Relaxed structures from a DFT study of Sc in place of Al paired with Sc in place of Al at the 180° domain wall on (10-10) in wurtzite AlN

They can include metastable forms and reference structures, such as a clean host or a free molecule. Learned potentials proposed many of the starting structures, and made any amorphous part.

The defect with the wall at one place (Al106N108Sc2), relaxed in r2SCAN+rVV10:
216
Lattice="9.9454 0 0 0 9.3111 0 -0.0006 1.5534 24.2525" pbc="T T T"
N 2.725 2.24 0.936
Al 4.643 2.241 0.941
N 7.696 2.24 0.93
Al 9.616 2.24 0.936
N 2.725 5.347 0.936
Al 4.643 5.347 0.941
N 7.696 5.348 0.93
Al 9.616 5.347 0.936
N 2.725 8.449 0.938
Al 4.643 8.449 0.943
N 7.697 8.449 0.933
Al 9.616 8.449 0.939
N 0.255 0.69 1.801
Al 2.142 0.69 1.795
N 5.227 0.69 1.806
Al 7.114 0.689 1.791
N 0.256 3.794 1.792
Al 2.142 3.794 1.79
N 5.226 3.794 1.801
Al 7.112 3.794 1.78
N 0.255 6.897 1.801
Al 2.142 6.898 1.796
N 5.227 6.898 1.807
Al 7.114 6.898 1.791
N 2.733 0.69 3.592
Al 4.626 0.69 3.598
N 7.705 0.69 3.586
Al 9.6 0.691 3.591
N 2.734 3.794 3.585
Al 4.625 3.794 3.592
N 7.706 3.794 3.569
Al 9.599 3.794 3.579
N 2.733 6.898 3.593
Al 4.626 6.898 3.598
N 7.705 6.898 3.586
Al 9.6 6.896 3.591
N 0.249 2.248 4.468
Al 2.146 2.245 4.478
N 5.217 2.244 4.482
Al 7.115 2.249 4.461
N 0.249 5.339 4.468
Al 2.146 5.342 4.478
N 5.217 5.344 4.482
Al 7.115 5.339 4.461
N 0.246 8.449 4.475
Al 2.144 8.449 4.482
N 5.22 8.449 4.488
Al 7.118 8.449 4.477
N 7.703 2.26 6.24
N 7.703 5.328 6.24
N 2.736 2.249 6.27
Al 4.63 2.247 6.274
Al 9.598 2.254 6.252
N 2.736 5.339 6.27
Al 4.63 5.341 6.274
Al 9.598 5.334 6.252
N 2.735 8.45 6.276
Al 4.631 8.45 6.28
N 7.702 8.45 6.274
Al 9.603 8.45 6.265
N 0.254 0.707 7.121
Al 7.116 0.718 7.132
N 0.254 6.881 7.121
Al 7.116 6.87 7.132
Al 2.141 0.698 7.153
N 5.215 0.694 7.175
N 0.242 3.794 7.171
Al 2.143 3.794 7.172
N 5.22 3.794 7.178
Al 7.119 3.794 7.163
Al 2.141 6.89 7.153
N 5.215 6.894 7.175
Al 9.627 0.734 8.906
N 7.749 0.817 8.882
N 7.749 6.771 8.882
Al 9.627 6.855 8.906
N 2.706 0.712 8.953
Al 4.595 0.708 8.963
N 2.732 3.794 8.966
Al 4.628 3.794 8.97
N 7.704 3.794 8.961
Al 9.6 3.794 8.967
N 2.706 6.877 8.953
Al 4.595 6.88 8.963
N 0.241 8.45 9.707
Al 2.148 8.45 9.823
N 5.214 2.242 9.872
N 0.248 2.25 9.877
Al 2.138 2.252 9.87
Al 7.111 2.268 9.853
N 0.248 5.338 9.877
Al 2.138 5.336 9.87
N 5.215 5.346 9.872
Al 7.111 5.32 9.852
N 5.067 8.45 9.878
Sc 7.138 8.45 9.854
N 7.696 2.238 11.661
N 2.75 2.258 11.659
Al 4.629 2.252 11.676
Al 9.591 2.272 11.678
N 2.75 5.331 11.659
Al 4.629 5.337 11.676
Al 9.591 5.317 11.678
N 7.696 5.351 11.661
N 2.642 8.45 11.679
Al 4.568 8.45 11.697
Sc 9.71 8.45 11.717
N 7.666 8.45 11.821
N 0.225 3.794 12.55
Al 2.144 3.794 12.539
Al 7.129 3.794 12.542
N 0.292 0.845 12.639
N 5.216 3.794 12.55
N 0.292 6.744 12.639
Al 2.183 6.852 12.578
N 5.164 6.895 12.564
Al 7.095 6.876 12.584
Al 2.183 10.048 12.578
N 5.164 10.005 12.564
Al 7.095 10.024 12.584
Al 0.327 3.795 14.431
N 2.249 3.795 14.42
Al 5.315 3.795 14.431
N 7.236 3.795 14.421
Al 5.286 6.893 14.449
N 7.204 6.883 14.45
Al 5.286 10.007 14.449
N 7.204 10.017 14.45
Al 0.368 6.868 14.48
N 2.29 6.897 14.457
Al 0.368 10.032 14.48
N 2.29 10.004 14.457
Al 7.81 2.248 15.303
Al 2.843 2.256 15.305
N 4.726 2.256 15.31
N 9.697 2.256 15.331
Al 2.843 5.333 15.305
N 4.726 5.334 15.31
Al 7.81 5.342 15.303
N 9.697 5.333 15.331
Al 2.851 8.45 15.314
N 4.731 8.45 15.315
Al 7.807 8.45 15.281
N 9.704 8.45 15.292
N 2.248 2.248 17.099
Al 5.327 2.246 17.101
N 7.219 2.247 17.098
Al 0.353 2.251 17.113
Al 0.353 5.338 17.113
N 2.248 5.342 17.099
Al 5.327 5.343 17.101
N 7.219 5.342 17.098
Al 0.349 8.45 17.098
N 2.244 8.45 17.1
Al 5.334 8.45 17.101
N 7.227 8.45 17.087
Al 2.838 3.795 17.992
N 4.733 3.795 17.99
Al 7.808 3.795 17.99
N 9.704 3.795 18.002
Al 2.836 6.897 17.985
N 4.734 6.898 17.983
Al 7.809 6.898 17.98
N 9.707 6.898 17.985
Al 2.836 10.003 17.984
N 4.734 10.002 17.983
Al 7.809 10.003 17.98
N 9.707 10.002 17.985
Al 0.35 3.795 19.786
N 2.247 3.795 19.78
Al 5.322 3.795 19.78
N 7.218 3.795 19.779
Al 0.349 6.899 19.776
N 2.247 6.898 19.775
Al 5.322 6.898 19.775
N 7.22 6.899 19.771
Al 0.349 10.002 19.776
N 2.247 10.003 19.775
Al 5.322 10.003 19.775
N 7.22 10.002 19.771
Al 2.84 2.242 20.662
N 4.733 2.242 20.666
Al 7.812 2.241 20.659
N 9.706 2.24 20.667
Al 2.84 5.348 20.662
N 4.733 5.348 20.666
Al 7.812 5.348 20.659
N 9.706 5.349 20.667
Al 2.839 8.451 20.659
N 4.733 8.451 20.663
Al 7.812 8.451 20.656
N 9.706 8.451 20.664
N 7.211 2.242 22.449
N 7.211 5.348 22.449
N 2.239 8.451 22.45
N 7.211 8.451 22.447
Al 0.353 2.242 22.461
N 2.239 2.242 22.452
Al 5.325 2.242 22.461
Al 0.353 5.348 22.461
N 2.239 5.347 22.452
Al 5.325 5.347 22.461
Al 0.353 8.451 22.458
Al 5.325 8.451 22.459
Al 2.823 3.795 23.314
N 4.742 3.795 23.318
Al 7.796 3.794 23.309
N 9.714 3.795 23.314
Al 2.823 6.9 23.314
N 4.742 6.9 23.318
Al 7.796 6.9 23.309
N 9.714 6.9 23.315
Al 2.823 10.002 23.315
N 4.742 10.002 23.32
Al 7.796 10.002 23.311
N 9.715 10.001 23.318

The defect with the wall at one place (Al106N108Sc2), relaxed in r2SCAN+rVV10:
216
Lattice="9.9454 0 0 0 9.3111 0 -0.0006 1.5534 24.2525" pbc="T T T"
N 2.725 2.24 0.935
Al 4.643 2.24 0.94
N 7.696 2.239 0.93
Al 9.616 2.24 0.936
N 2.725 5.347 0.935
Al 4.643 5.347 0.94
N 7.696 5.348 0.93
Al 9.616 5.347 0.936
N 2.725 8.449 0.937
Al 4.643 8.449 0.942
N 7.697 8.449 0.934
Al 9.616 8.449 0.94
N 0.256 0.69 1.801
Al 2.142 0.69 1.795
N 5.227 0.69 1.806
Al 7.114 0.689 1.791
N 0.257 3.794 1.792
Al 2.142 3.794 1.79
N 5.227 3.794 1.801
Al 7.113 3.794 1.781
N 0.256 6.897 1.802
Al 2.142 6.897 1.796
N 5.228 6.898 1.806
Al 7.114 6.898 1.792
N 2.734 0.69 3.592
Al 4.627 0.69 3.597
N 7.707 0.69 3.587
Al 9.601 0.692 3.591
N 2.735 3.794 3.585
Al 4.626 3.794 3.591
N 7.707 3.794 3.569
Al 9.6 3.794 3.579
N 2.734 6.898 3.592
Al 4.628 6.898 3.598
N 7.707 6.898 3.587
Al 9.601 6.896 3.592
N 0.25 2.249 4.468
Al 2.147 2.245 4.478
N 5.219 2.244 4.481
Al 7.116 2.249 4.462
N 0.25 5.339 4.468
Al 2.147 5.342 4.478
N 5.219 5.344 4.481
Al 7.116 5.338 4.462
N 0.247 8.45 4.475
Al 2.146 8.449 4.482
N 5.221 8.449 4.487
Al 7.12 8.449 4.478
N 7.705 2.26 6.241
N 7.705 5.327 6.241
N 2.738 2.25 6.269
Al 4.632 2.247 6.274
Al 9.6 2.255 6.252
N 2.738 5.338 6.269
Al 4.632 5.341 6.274
Al 9.6 5.333 6.252
N 2.737 8.45 6.276
Al 4.633 8.45 6.28
N 7.704 8.45 6.275
Al 9.605 8.449 6.265
N 0.256 0.708 7.121
Al 7.119 0.719 7.134
N 0.256 6.88 7.121
Al 7.119 6.869 7.134
Al 2.143 0.699 7.153
N 5.218 0.694 7.175
N 0.244 3.794 7.173
Al 2.145 3.794 7.173
N 5.223 3.794 7.178
Al 7.122 3.794 7.166
Al 2.143 6.89 7.153
N 5.218 6.894 7.174
Al 9.629 0.735 8.905
N 7.752 0.818 8.883
N 7.752 6.77 8.883
Al 9.629 6.853 8.905
N 2.709 0.713 8.952
Al 4.597 0.709 8.96
N 2.734 3.794 8.966
Al 4.63 3.794 8.969
N 7.707 3.794 8.963
Al 9.601 3.794 8.969
N 2.709 6.875 8.952
Al 4.597 6.879 8.96
N 0.246 8.45 9.702
Al 2.154 8.45 9.822
N 0.251 2.25 9.882
N 5.218 2.243 9.872
Al 2.143 2.252 9.874
Al 7.117 2.268 9.861
N 0.251 5.339 9.882
Al 2.143 5.336 9.874
N 5.218 5.346 9.871
Al 7.118 5.32 9.861
N 5.067 8.45 9.876
Sc 7.141 8.45 9.858
N 7.693 2.238 11.669
N 2.746 2.256 11.662
Al 4.635 2.25 11.669
Al 9.599 2.271 11.681
N 2.746 5.332 11.662
Al 4.635 5.338 11.669
Al 9.599 5.318 11.681
N 7.693 5.35 11.669
N 2.631 8.45 11.68
Al 4.575 8.45 11.689
Sc 9.722 8.45 11.704
N 7.665 8.45 11.821
N 0.241 3.794 12.58
Al 2.135 3.794 12.565
N 5.222 3.794 12.575
Al 7.112 3.794 12.57
Al 2.163 6.85 12.599
N 5.184 6.895 12.581
Al 7.087 6.879 12.613
Al 2.163 10.05 12.599
N 5.184 10.005 12.58
Al 7.087 10.021 12.613
N 0.298 0.841 12.673
N 0.298 6.747 12.673
N 2.733 3.795 14.362
Al 4.623 3.795 14.374
N 7.713 3.794 14.364
Al 9.604 3.794 14.384
N 2.749 6.893 14.389
Al 4.628 6.895 14.393
N 7.707 6.88 14.396
Al 9.595 6.865 14.421
N 2.749 10.006 14.389
Al 4.628 10.005 14.393
N 7.707 10.02 14.396
Al 9.595 10.035 14.421
Al 2.151 2.249 15.248
N 5.208 2.25 15.246
Al 2.151 5.34 15.248
N 5.208 5.339 15.246
N 0.229 8.45 15.24
Al 2.152 8.45 15.237
N 5.217 8.45 15.242
Al 7.135 8.45 15.242
N 0.234 2.263 15.281
Al 7.126 2.256 15.251
N 0.234 5.326 15.281
Al 7.126 5.333 15.251
N 2.26 2.245 17.124
Al 5.305 2.245 17.124
N 7.224 2.248 17.124
Al 0.34 2.251 17.143
Al 0.34 5.339 17.144
N 2.26 5.344 17.124
Al 5.305 5.344 17.125
N 7.224 5.342 17.124
Al 0.333 8.45 17.123
N 2.252 8.45 17.114
Al 5.312 8.45 17.12
N 7.231 8.45 17.118
Al 2.841 3.795 17.985
N 4.725 3.795 17.992
Al 7.81 3.795 17.986
N 9.695 3.795 18.008
Al 2.838 6.9 17.976
N 4.725 6.9 17.984
Al 7.81 6.897 17.976
N 9.697 6.898 17.99
Al 2.838 10 17.975
N 4.725 10 17.984
Al 7.81 10.004 17.976
N 9.697 10.002 17.989
Al 0.351 3.795 19.792
N 2.246 3.795 19.779
Al 5.323 3.795 19.783
N 7.217 3.795 19.78
Al 0.35 6.9 19.782
N 2.246 6.899 19.773
Al 5.323 6.899 19.778
N 7.218 6.898 19.773
Al 0.35 10.001 19.781
N 2.246 10.002 19.772
Al 5.323 10.002 19.778
N 7.218 10.002 19.772
Al 2.837 2.241 20.659
N 4.732 2.241 20.664
Al 7.809 2.241 20.659
N 9.705 2.24 20.668
Al 2.837 5.348 20.659
N 4.732 5.348 20.664
Al 7.809 5.348 20.659
N 9.705 5.349 20.668
Al 2.837 8.451 20.657
N 4.732 8.451 20.663
Al 7.809 8.451 20.656
N 9.704 8.451 20.665
N 7.21 2.242 22.449
N 7.21 5.348 22.45
N 2.239 8.451 22.449
N 7.21 8.451 22.447
Al 0.353 2.241 22.462
N 2.239 2.242 22.451
Al 5.324 2.242 22.46
Al 0.353 5.348 22.462
N 2.239 5.348 22.451
Al 5.324 5.347 22.461
Al 0.352 8.451 22.46
Al 5.324 8.451 22.459
Al 2.823 3.795 23.312
N 4.742 3.795 23.317
Al 7.795 3.794 23.309
N 9.714 3.794 23.315
Al 2.823 6.9 23.313
N 4.742 6.9 23.318
Al 7.795 6.9 23.309
N 9.714 6.9 23.316
Al 2.823 10.002 23.314
N 4.742 10.002 23.319
Al 7.795 10.002 23.311
N 9.714 10.001 23.318
